Relaxed structures from a DFT study of an O vacancy holding one H in amorphous InGaZnO4

They can include metastable forms and reference structures, such as a clean host or a free molecule. Learned potentials proposed many of the starting structures, and made any amorphous part.

A periodic cell (Ga24HIn24O95Zn24, charge -1), relaxed in HSE06:
168
Lattice="12.855 0 0 0 12.855 0 0 0 12.855" pbc="T T T"
O 5.665 7.419 0.188
O 8.361 7.486 0.433
O 0.828 7.654 0.395
O 11.376 8.875 0.397
In 2.792 7.964 0.515
O 3.084 10.018 0.535
Zn 4.863 10.738 0.868
In 7.963 11.553 0.925
H 2.327 0.354 0.972
O 0.802 3.902 0.963
Ga 5.832 0.674 1.175
Zn 7.947 3.301 1.17
Ga 6.784 8.595 1.166
Zn 11.401 10.769 1.206
O 0.513 11.143 1.168
Zn 0.56 0.531 1.331
Ga 10.171 1.003 1.378
In 11.693 4.202 1.438
In 5.212 5.747 1.376
O 11.17 6.132 1.505
Zn 2.399 2.995 1.63
O 9.922 2.848 1.712
Zn 12.34 7.618 1.775
O 4.314 1.533 1.919
Zn 9.388 6.655 1.912
O 11.635 0.106 1.952
O 6.598 4.409 2.043
O 8.072 9.719 2.038
O 3.533 6.856 2.056
O 6.146 11.938 2.071
O 6.959 1.85 2.184
O 5.414 9.36 2.264
O 8.992 12.807 2.339
O 3.699 4.211 2.648
O 1.438 1.673 2.86
O 6.245 6.829 3.005
O 10.608 10.533 3.043
In 1.604 10.862 3.019
In 5.402 2.946 3.125
O 0.331 8.666 3.194
In 3.169 0.374 3.323
O 8.939 5.164 3.334
Ga 2.993 5.679 3.417
O 9.889 7.797 3.436
Ga 9.175 9.457 3.456
O 11.849 3.848 3.572
O 1.231 6.102 3.645
Zn 4.722 8.062 3.566
Zn 7.929 0.889 3.66
Zn 10.018 3.085 3.819
Ga 7.146 5.456 3.833
O 2.807 9.3 3.824
In 6.207 10.747 3.774
Zn 11.024 12.342 3.801
Zn 11.861 9.546 4.208
Ga 1.669 7.912 4.292
O 12.805 11.32 4.431
In 0.202 1.944 4.511
O 4.456 11.853 4.535
O 11.09 1.321 4.556
O 4.278 1.891 4.635
Ga 0.072 4.995 4.55
O 8.538 2.371 4.769
O 6.239 4.115 4.808
In 9.913 6.281 4.848
O 3.504 6.875 4.757
O 8.043 9.857 4.854
O 7.009 12.565 4.954
O 5.442 9.245 5.076
Zn 3.714 10.228 5.326
O 1.058 3.669 5.357
O 11.885 6.148 5.465
O 7.85 6.57 5.473
In 5.224 0.432 5.846
O 10.978 9.013 5.805
Zn 4.65 3.537 5.858
O 10.011 11.941 5.933
O 0.922 0.701 6.014
O 1.256 8.082 6.089
Zn 8.142 11.489 6.077
Ga 0.608 11.79 6.091
In 7.014 8.448 6.19
Zn 10.386 1.04 6.41
O 2.182 10.931 6.364
In 7.632 2.871 6.52
O 9.717 4.947 6.539
O 3.471 4.76 6.625
Zn 12.281 7.781 6.604
Ga 10.736 10.512 6.822
In 3.877 6.817 6.882
O 5.646 2.245 6.987
Ga 1.894 3.904 7.023
Ga 8.19 5.753 7.205
Ga 1.979 9.353 7.221
O 5.88 7.008 7.258
O 3.843 9.086 7.33
O 8.624 1.222 7.385
O 12.388 11.011 7.435
O 11.714 1.929 7.54
Zn 11.448 5.284 7.529
O 7.128 10.327 7.496
O 4.636 12.645 7.712
O 0.618 4.938 7.81
Zn 0.766 1.266 7.925
O 2.437 2.372 7.88
O 7.446 4.294 8.075
O 8.339 7.338 8.126
O 11.519 7.131 8.184
In 5.126 10.697 8.229
O 9.77 10.042 8.294
In 4.332 1.862 8.638
O 2.89 6.86 8.726
O 1.243 9.149 8.834
Zn 6.605 7.176 9.046
Ga 11.379 2.724 9.129
Ga 8.551 1.125 9.192
In 10.023 8.076 9.179
Ga 8.243 10.665 9.183
O 1.022 12.572 9.178
O 11.177 4.534 9.341
In 1.232 5.936 9.491
In 12.698 10.54 9.56
Zn 2.809 12.148 9.733
O 3.792 10.546 9.803
O 6.924 1.69 9.872
O 9.804 2.213 9.923
O 4.754 3.505 9.934
In 3.096 8.637 9.853
O 6.495 11.223 9.881
O 8.964 12.298 9.905
O 0.049 2.172 10.027
In 6.814 3.82 10.138
O 5.381 8.197 10.142
O 4.047 0.727 10.373
O 8.365 9.219 10.437
O 6.663 5.9 10.583
O 11.328 9.098 10.553
Ga 0.289 0.455 10.832
O 1.942 4.442 10.753
O 11.785 12.049 10.761
Ga 11.211 5.536 10.883
O 12.711 6.615 10.885
In 5.982 0.074 10.995
O 9.798 6.718 10.99
Zn 6.408 9.553 11.009
Ga 3.603 3.899 11.321
O 0.978 9.698 11.316
Ga 5.066 6.748 11.413
Ga 10.106 12.358 11.393
O 3.265 7.365 11.47
O 1.922 12.332 11.583
Zn 9.77 2.862 11.755
In 0.612 3.259 11.844
Ga 12.647 8.317 11.828
Zn 8.183 6.014 11.892
O 8.121 3.963 12.059
O 11.35 4.084 12.082
In 9.651 8.878 12.111
O 4.612 5.086 12.29
Ga 3.118 0.7 12.412
O 9.972 1.021 12.413
O 2.943 2.553 12.444
O 0.186 1.325 12.47
Ga 1.625 10.809 12.6
O 7.159 0.38 12.673
O 9.718 11.037 12.668
O 4.661 12.583 12.733
O 6.589 10.099 12.785

A periodic cell (Ga24HIn24O95Zn24, charge +1), relaxed in r2SCAN:
168
Lattice="12.855 0 0 0 12.855 0 0 0 12.855" pbc="T T T"
O 6.586 10.03 0.009
O 5.708 7.358 0.142
O 0.868 7.771 0.447
O 11.4 8.936 0.427
O 8.389 7.52 0.47
In 2.842 8.028 0.623
O 2.995 10.124 0.756
O 0.832 3.999 0.915
Zn 4.853 10.714 0.914
In 7.875 11.499 0.971
Ga 5.751 0.681 1.155
Zn 7.909 3.293 1.191
Zn 11.359 10.812 1.229
O 0.517 11.296 1.173
Zn 0.325 0.532 1.337
In 5.154 5.673 1.26
Ga 6.76 8.443 1.306
Ga 10.018 0.981 1.371
In 11.7 4.184 1.442
Zn 2.404 3.038 1.474
O 11.22 6.142 1.453
O 4.141 1.65 1.64
O 9.866 2.823 1.729
Zn 12.35 7.636 1.792
O 11.45 0.013 1.929
Zn 9.435 6.636 1.879
O 6.556 4.412 2.017
O 3.584 6.827 2.102
O 5.985 11.944 2.115
O 6.835 1.846 2.196
O 5.313 9.3 2.257
O 7.932 9.737 2.272
O 8.869 12.781 2.366
O 3.646 4.197 2.585
O 1.311 1.647 2.671
O 6.419 6.94 2.803
In 1.632 10.721 2.934
In 3.047 0.47 3.049
O 10.611 10.503 3.075
In 5.303 2.958 3.151
O 8.963 5.121 3.244
O 0.406 8.721 3.171
Ga 2.975 5.637 3.439
O 9.958 7.746 3.427
Ga 9.227 9.392 3.54
O 11.858 3.822 3.586
O 1.214 6.125 3.633
Zn 4.782 7.935 3.568
Zn 7.812 0.88 3.664
Ga 7.171 5.488 3.691
In 6.357 10.567 3.738
Zn 10.003 3.018 3.808
Zn 10.924 12.325 3.829
O 2.864 9.281 3.876
H 3.878 11.611 4.041
Zn 11.928 9.58 4.216
Ga 1.703 7.893 4.311
O 0.038 11.362 4.335
O 4.242 1.61 4.397
In 0.194 1.954 4.462
O 11.061 1.323 4.55
Ga 0.107 4.977 4.564
O 8.429 2.408 4.699
O 6.114 4.28 4.666
O 4.577 11.512 4.713
In 9.92 6.18 4.809
O 3.52 6.816 4.793
O 6.993 12.483 4.938
O 5.585 9.035 5.049
O 8.178 9.806 4.998
O 1.209 3.656 5.242
O 7.87 6.5 5.42
O 11.874 6.092 5.49
Zn 3.835 9.877 5.487
In 5.222 0.438 5.777
O 11.057 8.997 5.803
O 10.048 11.93 5.871
O 0.899 0.74 5.999
Ga 0.653 11.812 6.024
O 1.282 8.059 6.107
Zn 8.16 11.507 6.118
Zn 5.051 4.016 6.185
In 7.136 8.386 6.266
O 2.216 10.938 6.331
Zn 10.499 0.956 6.446
In 7.805 2.792 6.585
O 9.684 4.829 6.555
Zn 12.301 7.731 6.601
O 5.699 2.289 6.848
O 3.523 4.791 6.831
Ga 10.761 10.504 6.795
Ga 1.946 3.846 6.983
In 3.843 6.868 6.991
Ga 8.149 5.71 7.169
Ga 1.915 9.401 7.229
O 5.907 6.906 7.278
O 3.824 9.084 7.328
O 8.691 1.084 7.389
O 12.393 11.104 7.389
Zn 11.428 5.207 7.486
O 7.158 10.323 7.534
O 11.723 1.947 7.562
O 0.596 4.883 7.647
O 4.713 12.654 7.674
Zn 0.753 1.262 7.936
O 2.445 2.314 7.87
O 7.376 4.264 8.043
O 8.393 7.333 8.049
O 11.657 7.056 8.24
O 9.841 10.039 8.307
In 5.149 10.684 8.287
In 4.394 1.852 8.531
O 2.754 6.945 8.788
O 1.126 9.191 8.813
Zn 6.658 7.199 9.05
Ga 8.579 1.099 9.21
Ga 11.378 2.755 9.153
In 10.088 8.043 9.177
Ga 8.264 10.627 9.185
In 0.978 6.013 9.331
O 0.972 12.586 9.251
O 11.317 4.578 9.388
In 12.619 10.61 9.537
Zn 2.745 12.138 9.68
O 6.915 1.667 9.824
O 4.745 3.498 9.832
O 3.728 10.569 9.795
O 9.747 2.314 9.889
O 6.503 11.159 9.929
O 8.961 12.275 9.935
O 0.034 2.165 10.05
In 2.901 8.701 9.964
O 5.391 8.231 10.09
In 6.801 3.821 10.165
O 4.09 0.683 10.276
O 8.38 9.174 10.416
O 1.84 4.533 10.598
O 6.684 5.917 10.562
O 11.352 9.124 10.572
Ga 0.253 0.495 10.92
O 11.78 12.05 10.873
In 6.07 0.035 10.982
Ga 11.195 5.56 10.965
O 9.768 6.729 10.995
O 12.688 6.656 10.972
Ga 3.509 4.005 11.109
Zn 6.442 9.488 11.081
O 1.061 9.752 11.307
Ga 5.05 6.799 11.353
Ga 10.068 12.329 11.449
O 3.297 7.491 11.564
O 1.942 12.484 11.724
Zn 9.724 2.878 11.764
In 0.593 3.337 11.796
Zn 8.14 6.045 11.927
Ga 12.68 8.37 11.862
Ga 3.321 0.849 12.024
O 8.076 3.973 12.078
O 11.301 4.074 12.112
In 9.665 8.87 12.115
O 2.85 2.598 12.228
O 4.551 5.097 12.152
O 9.912 1.034 12.396
O 0.137 1.405 12.537
Ga 1.636 10.88 12.617
O 7.146 0.372 12.714
O 9.649 11.015 12.713
O 4.622 12.591 12.686

A periodic cell (Ga24HIn24O95Zn24, charge +1), relaxed in HSE06:
168
Lattice="12.855 0 0 0 12.855 0 0 0 12.855" pbc="T T T"
O 6.593 10.03 0.006
O 5.758 7.34 0.13
O 0.854 7.728 0.406
O 11.406 8.938 0.406
O 8.411 7.536 0.462
In 2.809 8.014 0.595
O 3.006 10.092 0.72
O 0.805 3.975 0.919
Zn 4.854 10.7 0.911
In 7.876 11.497 0.972
Ga 5.748 0.666 1.171
Zn 7.891 3.289 1.179
Zn 11.36 10.807 1.233
O 0.537 11.294 1.201
In 5.174 5.691 1.26
Ga 6.774 8.458 1.286
Zn 0.319 0.532 1.351
Ga 10.01 0.978 1.369
In 11.685 4.193 1.438
Zn 2.385 3.036 1.495
O 11.217 6.139 1.502
O 4.139 1.627 1.667
O 9.862 2.821 1.722
Zn 12.362 7.636 1.772
O 11.441 0.01 1.925
Zn 9.434 6.655 1.894
O 6.537 4.402 2.008
O 3.579 6.824 2.06
O 5.985 11.928 2.118
O 6.817 1.846 2.201
O 5.331 9.291 2.251
O 7.931 9.746 2.274
O 8.856 12.79 2.357
O 3.625 4.194 2.598
O 1.305 1.638 2.7
O 6.409 6.918 2.803
In 1.63 10.749 2.97
In 3.041 0.478 3.076
In 5.283 2.958 3.133
O 10.602 10.505 3.077
O 0.406 8.72 3.165
O 8.947 5.129 3.255
Ga 2.97 5.657 3.411
O 9.927 7.752 3.454
Ga 9.217 9.402 3.549
O 11.856 3.818 3.569
O 1.216 6.127 3.634
Zn 4.789 7.934 3.555
Zn 7.806 0.888 3.667
Ga 7.159 5.475 3.697
In 6.352 10.558 3.732
Zn 10.001 3.013 3.808
Zn 10.941 12.326 3.832
O 2.848 9.294 3.871
H 3.899 11.599 4.04
Zn 11.925 9.581 4.202
Ga 1.696 7.901 4.31
O 0.033 11.363 4.35
O 4.247 1.612 4.407
In 0.191 1.955 4.482
Ga 0.089 4.981 4.539
O 11.071 1.324 4.558
O 6.093 4.265 4.648
O 8.434 2.406 4.724
O 4.588 11.512 4.714
In 9.906 6.179 4.81
O 3.509 6.833 4.765
O 6.987 12.493 4.948
O 5.584 9.036 5.038
O 8.154 9.802 4.997
O 1.155 3.661 5.268
O 7.861 6.494 5.433
O 11.866 6.098 5.462
Zn 3.831 9.875 5.479
In 5.224 0.44 5.774
O 11.066 9.027 5.797
O 10.046 11.93 5.892
O 0.895 0.728 6
Ga 0.648 11.804 6.039
O 1.277 8.067 6.106
Zn 8.157 11.495 6.107
Zn 5.021 3.987 6.157
In 7.115 8.374 6.259
O 2.205 10.927 6.324
Zn 10.494 0.963 6.454
O 9.702 4.851 6.547
In 7.78 2.778 6.594
Zn 12.285 7.731 6.582
O 3.502 4.804 6.78
Ga 10.769 10.51 6.809
O 5.684 2.289 6.864
Ga 1.931 3.868 6.981
In 3.834 6.87 6.956
Ga 8.177 5.707 7.172
Ga 1.918 9.398 7.232
O 5.874 6.924 7.26
O 3.823 9.088 7.323
O 8.694 1.111 7.409
O 12.402 11.09 7.414
Zn 11.436 5.237 7.5
O 7.138 10.324 7.538
O 11.734 1.932 7.577
O 0.613 4.913 7.688
O 4.709 12.669 7.661
Zn 0.763 1.255 7.937
O 2.441 2.338 7.865
O 7.398 4.259 8.038
O 8.361 7.33 8.054
O 11.58 7.089 8.203
O 9.809 10.037 8.288
In 5.161 10.72 8.277
In 4.368 1.852 8.534
O 2.791 6.933 8.773
O 1.187 9.214 8.843
Zn 6.62 7.168 9.03
Ga 8.591 1.103 9.224
Ga 11.387 2.748 9.156
In 10.057 8.061 9.167
Ga 8.26 10.637 9.184
O 0.988 12.59 9.266
O 11.291 4.565 9.373
In 1.064 5.984 9.375
In 12.647 10.601 9.56
Zn 2.752 12.12 9.718
O 3.76 10.563 9.78
O 6.94 1.672 9.854
O 9.771 2.296 9.902
O 4.751 3.475 9.853
In 2.989 8.684 9.921
O 6.508 11.184 9.929
O 8.969 12.276 9.935
O 0.032 2.17 10.073
O 5.398 8.222 10.103
In 6.804 3.815 10.159
O 4.102 0.684 10.279
O 8.39 9.194 10.421
O 1.862 4.511 10.643
O 6.675 5.897 10.55
O 11.347 9.125 10.552
Ga 0.256 0.491 10.919
Ga 11.204 5.566 10.926
O 12.695 6.661 10.918
O 11.78 12.056 10.86
In 6.08 0.048 10.992
O 9.779 6.734 10.983
Ga 3.532 3.982 11.146
Zn 6.456 9.5 11.069
O 1.024 9.776 11.329
Ga 5.062 6.792 11.362
Ga 10.074 12.328 11.448
O 3.312 7.5 11.551
O 1.958 12.472 11.732
Zn 9.735 2.884 11.763
In 0.588 3.324 11.811
Ga 12.676 8.372 11.836
Zn 8.148 6.053 11.903
Ga 3.327 0.843 12.027
O 8.077 3.971 12.065
O 11.311 4.098 12.103
In 9.676 8.879 12.106
O 4.553 5.105 12.166
O 2.872 2.586 12.255
O 9.917 1.03 12.398
O 0.174 1.389 12.538
Ga 1.636 10.878 12.633
O 7.141 0.358 12.727
O 9.646 11.017 12.71
O 4.634 12.603 12.685

A periodic cell (Ga24HIn24O95Zn24, charge +1), relaxed in r2SCAN:
168
Lattice="12.855 0 0 0 12.855 0 0 0 12.855" pbc="T T T"
O 6.625 10.047 0.002
O 5.528 7.482 0.165
O 0.9 7.787 0.408
O 11.404 8.897 0.407
O 8.334 7.511 0.484
In 2.903 7.924 0.487
O 3.011 10.059 0.658
Zn 4.893 10.733 0.847
O 0.838 3.872 1.015
In 7.933 11.511 0.993
O 0.514 11.235 1.082
Ga 5.779 0.686 1.152
Zn 7.947 3.33 1.199
Zn 11.391 10.789 1.22
In 5.163 5.726 1.302
Ga 6.724 8.485 1.319
Zn 0.416 0.453 1.367
Ga 10.107 0.998 1.403
In 11.704 4.197 1.468
O 11.23 6.156 1.483
Zn 2.412 2.883 1.599
O 9.892 2.837 1.738
O 4.185 1.516 1.848
Zn 12.395 7.639 1.763
Zn 9.432 6.652 1.893
O 11.521 0.029 2.014
O 6.569 4.439 2.002
O 3.528 6.818 2.086
O 6.069 11.961 2.075
O 6.887 1.864 2.162
O 5.278 9.365 2.254
O 7.907 9.75 2.286
O 8.942 12.809 2.438
O 3.643 4.165 2.578
In 2.005 10.586 2.635
O 1.401 1.471 2.801
O 6.359 6.963 2.824
O 10.587 10.501 3.047
In 5.341 2.963 3.104
O 0.473 8.781 3.119
O 8.926 5.143 3.245
In 3.192 0.328 3.349
Ga 2.96 5.611 3.415
O 9.963 7.754 3.449
Ga 9.196 9.389 3.545
O 11.846 3.828 3.601
O 1.196 6.118 3.622
Zn 4.732 8.011 3.595
Zn 7.795 0.92 3.681
Ga 7.128 5.5 3.727
In 6.241 10.693 3.742
Zn 9.987 3.042 3.836
H 0.279 11.957 3.85
Zn 10.617 12.37 3.828
O 2.944 9.184 3.879
Zn 11.941 9.576 4.117
Ga 1.703 7.875 4.283
In 0.166 1.958 4.478
O 12.63 11.507 4.543
O 4.399 11.811 4.538
O 11.024 1.359 4.581
O 4.262 1.852 4.615
Ga 0.082 4.99 4.577
O 8.41 2.431 4.717
O 6.105 4.245 4.687
In 9.881 6.18 4.826
O 3.553 6.758 4.766
O 6.978 12.496 4.937
O 8.195 9.799 5.025
O 5.525 9.208 5.067
O 1.161 3.662 5.269
O 7.818 6.536 5.399
Zn 3.776 10.175 5.396
O 11.839 6.08 5.516
O 11.154 9.086 5.77
In 5.205 0.392 5.854
Zn 4.708 3.56 5.852
O 9.976 11.968 5.864
O 0.98 0.769 6.005
O 1.259 7.985 6.061
Zn 8.112 11.489 6.123
In 7.083 8.433 6.233
Ga 0.615 11.881 6.216
O 2.103 10.874 6.289
Zn 10.453 1.007 6.463
In 7.743 2.872 6.585
O 9.604 4.857 6.55
Zn 12.28 7.741 6.606
O 3.529 4.7 6.74
Ga 10.713 10.539 6.773
O 5.712 2.216 6.927
In 3.909 6.772 6.909
Ga 1.915 3.863 6.997
Ga 8.055 5.753 7.168
Ga 1.957 9.289 7.162
O 5.941 6.94 7.287
O 3.838 9.083 7.254
O 8.683 1.173 7.399
Zn 11.373 5.227 7.511
O 7.136 10.341 7.536
O 12.281 11.212 7.467
O 11.742 1.945 7.573
O 0.569 4.856 7.729
O 4.567 12.604 7.733
O 2.451 2.35 7.913
Zn 0.77 1.32 7.963
O 7.397 4.29 8.113
O 8.375 7.36 8.053
O 11.567 7.071 8.205
O 9.8 10.044 8.279
In 5.133 10.632 8.277
In 4.399 1.907 8.58
O 2.778 6.919 8.678
O 1.117 9.169 8.734
Zn 6.682 7.249 9.075
Ga 8.587 1.116 9.212
Ga 11.396 2.742 9.171
In 10.055 8.059 9.174
Ga 8.255 10.641 9.19
O 1.017 12.597 9.203
O 11.233 4.557 9.383
In 1.1 5.939 9.396
In 12.63 10.581 9.52
Zn 2.824 12.17 9.513
O 3.717 10.551 9.794
O 6.935 1.685 9.85
O 9.806 2.24 9.945
O 4.761 3.509 9.915
In 2.913 8.675 9.872
O 6.496 11.161 9.924
O 8.956 12.282 9.95
O 0.055 2.165 10.083
O 5.385 8.25 10.096
In 6.823 3.844 10.179
O 4.121 0.689 10.285
O 8.38 9.18 10.422
O 6.692 5.952 10.598
O 11.345 9.118 10.56
O 1.885 4.479 10.708
O 11.805 12.043 10.844
Ga 0.298 0.466 10.898
Ga 11.208 5.547 10.947
O 12.711 6.629 10.934
In 6.106 0.043 10.981
O 9.793 6.735 11.029
Zn 6.437 9.502 11.084
Ga 3.555 3.961 11.235
O 1.066 9.692 11.226
Ga 5.059 6.785 11.343
O 3.242 7.355 11.413
Ga 10.099 12.338 11.443
O 1.968 12.431 11.656
Zn 9.759 2.866 11.788
Ga 12.675 8.342 11.825
In 0.612 3.28 11.874
Zn 8.178 6.03 11.937
Ga 3.318 0.791 12.001
O 8.118 3.979 12.077
O 11.343 4.076 12.125
In 9.657 8.861 12.122
O 4.599 5.099 12.214
O 2.929 2.539 12.347
O 9.965 1.021 12.435
Ga 1.622 10.835 12.515
O 0.214 1.327 12.556
O 7.179 0.366 12.714
O 9.691 11.021 12.722
O 4.642 12.588 12.701

A periodic cell (Ga24HIn24O95Zn24, charge +1), relaxed in HSE06:
168
Lattice="12.855 0 0 0 12.855 0 0 0 12.855" pbc="T T T"
O 5.619 7.447 0.151
O 0.866 7.731 0.379
O 11.405 8.901 0.384
O 8.364 7.528 0.477
In 2.845 7.904 0.483
O 2.993 10.029 0.667
Zn 4.891 10.715 0.835
O 0.809 3.857 1.011
In 7.93 11.51 0.996
O 0.514 11.231 1.101
Ga 5.774 0.671 1.164
Zn 7.924 3.323 1.184
Zn 11.382 10.791 1.219
In 5.2 5.742 1.295
Ga 6.746 8.502 1.3
Zn 0.406 0.45 1.383
Ga 10.09 1.002 1.398
In 11.689 4.202 1.463
O 11.221 6.149 1.522
Zn 2.387 2.888 1.618
O 9.883 2.841 1.73
Zn 12.383 7.644 1.755
O 4.182 1.494 1.857
Zn 9.425 6.659 1.908
O 11.504 0.037 2.001
O 6.553 4.427 2.002
O 3.543 6.801 2.04
O 6.07 11.946 2.071
O 6.864 1.861 2.168
O 5.292 9.351 2.235
O 7.901 9.765 2.3
O 8.931 12.818 2.431
O 3.619 4.15 2.599
In 2.024 10.594 2.637
O 1.391 1.468 2.827
O 6.363 6.941 2.842
O 10.576 10.502 3.047
In 5.32 2.961 3.092
O 0.472 8.777 3.121
In 3.187 0.325 3.348
O 8.918 5.142 3.269
Ga 2.972 5.626 3.392
O 9.935 7.759 3.464
O 11.848 3.827 3.583
O 1.215 6.12 3.618
Zn 4.747 8.011 3.584
Ga 9.19 9.396 3.557
Zn 7.786 0.923 3.684
In 6.224 10.694 3.73
Zn 9.977 3.047 3.838
Ga 7.123 5.485 3.751
Zn 10.627 12.381 3.824
O 2.941 9.175 3.857
H 0.308 11.968 3.861
Zn 11.953 9.612 4.105
Ga 1.7 7.878 4.285
In 0.159 1.961 4.496
Ga 0.077 4.996 4.545
O 12.616 11.545 4.533
O 4.396 11.815 4.532
O 11.026 1.373 4.585
O 4.262 1.84 4.608
O 8.405 2.425 4.743
O 6.087 4.224 4.672
O 3.558 6.766 4.744
In 9.889 6.187 4.823
O 6.967 12.488 4.937
O 5.535 9.219 5.047
O 8.203 9.768 5.05
O 1.111 3.667 5.295
O 7.826 6.507 5.436
Zn 3.77 10.173 5.378
O 11.857 6.111 5.465
In 5.199 0.392 5.839
Zn 4.692 3.562 5.846
O 11.191 9.125 5.763
O 9.97 11.969 5.874
O 0.959 0.767 6.017
O 1.289 7.981 6.072
Zn 8.105 11.465 6.111
In 7.064 8.413 6.224
O 2.064 10.863 6.233
Ga 0.593 11.882 6.216
Zn 10.442 1.017 6.466
O 9.684 4.879 6.542
In 7.695 2.831 6.593
Zn 12.285 7.748 6.579
O 3.503 4.717 6.708
Ga 10.716 10.548 6.781
O 5.678 2.217 6.937
In 3.876 6.784 6.879
Ga 1.902 3.878 6.997
Ga 8.158 5.727 7.183
O 3.835 9.133 7.248
Ga 1.958 9.314 7.159
O 5.875 7 7.265
O 8.675 1.182 7.416
Zn 11.419 5.257 7.523
O 7.121 10.339 7.543
O 12.281 11.217 7.488
O 11.74 1.933 7.592
O 4.588 12.617 7.712
O 0.596 4.886 7.77
O 2.441 2.369 7.913
Zn 0.77 1.313 7.971
O 7.429 4.279 8.091
O 8.349 7.333 8.075
O 11.515 7.112 8.163
O 9.776 10.039 8.259
In 5.14 10.667 8.27
In 4.366 1.887 8.582
O 2.804 6.926 8.68
O 1.176 9.222 8.757
Zn 6.626 7.196 9.039
Ga 8.597 1.114 9.224
Ga 11.393 2.743 9.175
In 10.032 8.072 9.164
Ga 8.252 10.648 9.184
O 1.021 12.603 9.23
O 11.215 4.552 9.373
In 1.177 5.918 9.439
In 12.638 10.579 9.535
Zn 2.806 12.133 9.609
O 3.757 10.543 9.802
O 6.955 1.683 9.875
O 4.767 3.476 9.927
In 2.974 8.672 9.852
O 6.504 11.18 9.925
O 8.97 12.28 9.945
O 9.814 2.235 9.95
O 0.038 2.17 10.108
O 5.395 8.232 10.111
In 6.823 3.829 10.164
O 4.126 0.682 10.295
O 8.397 9.199 10.425
O 11.344 9.118 10.539
O 6.681 5.919 10.578
O 1.907 4.46 10.745
Ga 0.291 0.467 10.904
Ga 11.217 5.552 10.918
O 12.718 6.633 10.886
O 11.805 12.042 10.852
In 6.11 0.048 10.989
O 9.806 6.74 11.017
Zn 6.458 9.505 11.067
O 1.044 9.7 11.247
Ga 3.58 3.938 11.261
Ga 5.071 6.783 11.354
O 3.262 7.386 11.425
Ga 10.099 12.337 11.445
O 1.986 12.412 11.668
Zn 9.763 2.876 11.784
Ga 12.665 8.339 11.802
In 0.606 3.274 11.883
Zn 8.181 6.04 11.906
Ga 3.324 0.785 12.017
O 8.113 3.979 12.066
O 11.351 4.094 12.118
In 9.665 8.867 12.112
O 4.594 5.11 12.221
O 9.966 1.021 12.433
O 2.953 2.528 12.368
Ga 1.609 10.828 12.534
O 0.263 1.316 12.558
O 7.168 0.354 12.722
O 9.682 11.023 12.723
O 4.647 12.583 12.703
O 6.633 10.048 12.851
